Relaxed crystal structures

BiGa2OF7 (Imm2), relaxed in HSE06:
{"group": "Imm2", "cell": {"a": 5.925, "b": 7.239, "c": 7.377}, "sites": [["Bi", "2a", 0, 0, 0], ["Ga", "4c", 0.2462, 0, 0.4536], ["O", "2a", 0, 0, 0.2881], ["F", "2a", 0, 0, 0.634], ["F", "2b", 0, 0.5, 0.1202], ["F", "2b", 0, 0.5, 0.788], ["F", "8e", 0.2469, 0.2398, 0.9758]]}

BiPO4 (P21/m), relaxed in HSE06:
{"group": "P2_1/m", "cell": {"a": 4.939, "b": 7.106, "c": 4.787, "beta": 97.49}, "sites": [["Bi", "2e", 0.1503, 0.25, 0.1602], ["P", "2e", 0.6256, 0.25, 0.6996], ["O", "2e", 0.3297, 0.25, 0.7741], ["O", "2e", 0.5963, 0.25, 0.3775], ["O", "4f", 0.7901, 0.0801, 0.8276]]}

BiHf2O3F5 (Cm), relaxed in HSE06:
{"group": "Cm", "cell": {"a": 6.983, "b": 9.725, "c": 3.897, "beta": 101.41}, "sites": [["Bi", "2a", 0.07, 0, 0.05], ["Hf", "4b", 0.5064, 0.1779, 0.517], ["O", "4b", 0.015, 0.2498, 0.031], ["O", "2a", 0.3792, 0, 0.25], ["F", "2a", 0.6179, 0, 0.8018], ["F", "4b", 0.1864, 0.1289, 0.6086], ["F", "4b", 0.8071, 0.1464, 0.4739]]}

Bi3OF7 (Cm), relaxed in HSE06:
{"group": "Im", "cell": {"a": 5.261, "b": 12.649, "c": 5.596, "beta": 88.09}, "sites": [["Bi", "2a", 0, 0, 0.98], ["Bi", "4b", 0.4487, 0.1436, 0.5225], ["O", "2a", 0.2742, 0, 0.6583], ["F", "2a", 0.6592, 0, 0.31], ["F", "4b", 0.721, 0.1108, 0.8441], ["F", "4b", 0.1744, 0.2094, 0.7636], ["F", "4b", 0.1584, 0.1333, 0.2484]]}

Lu2BiOF7 (Cm), relaxed in HSE06:
{"group": "Im", "cell": {"a": 5.099, "b": 11.574, "c": 5.359, "beta": 90.75}, "sites": [["Bi", "2a", 0, 0, 0.98], ["Lu", "4b", 0.4699, 0.1589, 0.5407], ["O", "2a", 0.2869, 0, 0.7166], ["F", "2a", 0.697, 0, 0.4474], ["F", "4b", 0.7878, 0.1699, 0.8273], ["F", "4b", 0.2642, 0.2632, 0.804], ["F", "4b", 0.2405, 0.1167, 0.2112]]}

BiHf2O3F5 (Cm), relaxed in HSE06:
{"group": "Im", "cell": {"a": 4.933, "b": 10.997, "c": 5.211, "beta": 96.17}, "sites": [["Bi", "2a", 0, 0, 0.98], ["Hf", "4b", 0.4925, 0.1684, 0.5869], ["O", "2a", 0.3099, 0, 0.716], ["F", "2a", 0.7364, 0, 0.5224], ["O", "4b", 0.8035, 0.1803, 0.8742], ["F", "4b", 0.2961, 0.2662, 0.8548], ["F", "4b", 0.3257, 0.1097, 0.2343]]}

Lu2BiO2F5 (Imm2), relaxed in HSE06:
{"group": "Imm2", "cell": {"a": 3.903, "b": 5.538, "c": 11.729}, "sites": [["Lu", "2a", 0, 0, 0], ["Lu", "2a", 0, 0, 0.3296], ["Bi", "2a", 0, 0, 0.6272], ["O", "4d", 0, 0.2442, 0.4857], ["F", "2b", 0, 0.5, 0.6884], ["F", "4d", 0, 0.2478, 0.8509], ["F", "4d", 0, 0.2606, 0.1575]]}

Lu2BiOF7 (P1), relaxed in HSE06:
{"group": "P1", "cell": {"a": 6.299, "b": 6.099, "c": 4.238, "alpha": 96.85, "beta": 96.78, "gamma": 111.98}, "sites": [["Bi", "1a", 0.04, 0.095, 0.02], ["Lu", "1a", 0.3186, 0.6922, 0.6929], ["Lu", "1a", 0.6933, 0.3534, 0.6679], ["F", "1a", 0.7655, 0.2935, 0.1759], ["F", "1a", 0.2727, 0.7755, 0.2016], ["F", "1a", 0.3782, 0.3864, 0.3665], ["F", "1a", 0.5987, 0.6155, 0.9387], ["O", "1a", 0.0534, 0.3444, 0.7392], ["F", "1a", 0.3421, 0.0866, 0.789], ["F", "1a", 0.6686, 0.9733, 0.6484], ["F", "1a", 0.9614, 0.7196, 0.6486]]}

Lu2BiO3F3 (Imm2), relaxed in HSE06:
{"group": "Imm2", "cell": {"a": 3.833, "b": 11.38, "c": 5.573}, "sites": [["Lu", "4d", 0, 0.3298, 0], ["Bi", "2a", 0, 0, 0.0854], ["O", "2b", 0, 0.5, 0.7859], ["O", "4d", 0, 0.1746, 0.2756], ["F", "2b", 0, 0.5, 0.2355], ["F", "4d", 0, 0.1697, 0.7506]]}

Lu2BiO3F3 (Cm), relaxed in HSE06:
{"group": "Cm", "cell": {"a": 12.768, "b": 3.81, "c": 5.517, "beta": 114.33}, "sites": [["Lu", "2a", 0, 0, 0], ["Lu", "2a", 0.3322, 0, 0.3491], ["Bi", "2a", 0.6302, 0, 0.5925], ["O", "2a", 0.157, 0, 0.3895], ["O", "2a", 0.4809, 0, 0.2188], ["O", "2a", 0.4875, 0, 0.7308], ["F", "2a", 0.1645, 0, 0.9386], ["F", "2a", 0.8288, 0, 0.1252], ["F", "2a", 0.8348, 0, 0.5901]]}

Lu2BiO3F3 (Imm2), relaxed in HSE06:
{"group": "Imm2", "cell": {"a": 3.805, "b": 3.863, "c": 16.669}, "sites": [["Lu", "2a", 0, 0, 0.076], ["Bi", "2a", 0, 0, 0.7477], ["Lu", "2a", 0, 0, 0.4432], ["O", "2b", 0, 0.5, 0.0064], ["O", "2b", 0, 0.5, 0.5129], ["O", "2b", 0, 0.5, 0.1752], ["F", "2b", 0, 0.5, 0.6715], ["F", "2b", 0, 0.5, 0.3562], ["F", "2b", 0, 0.5, 0.8411]]}
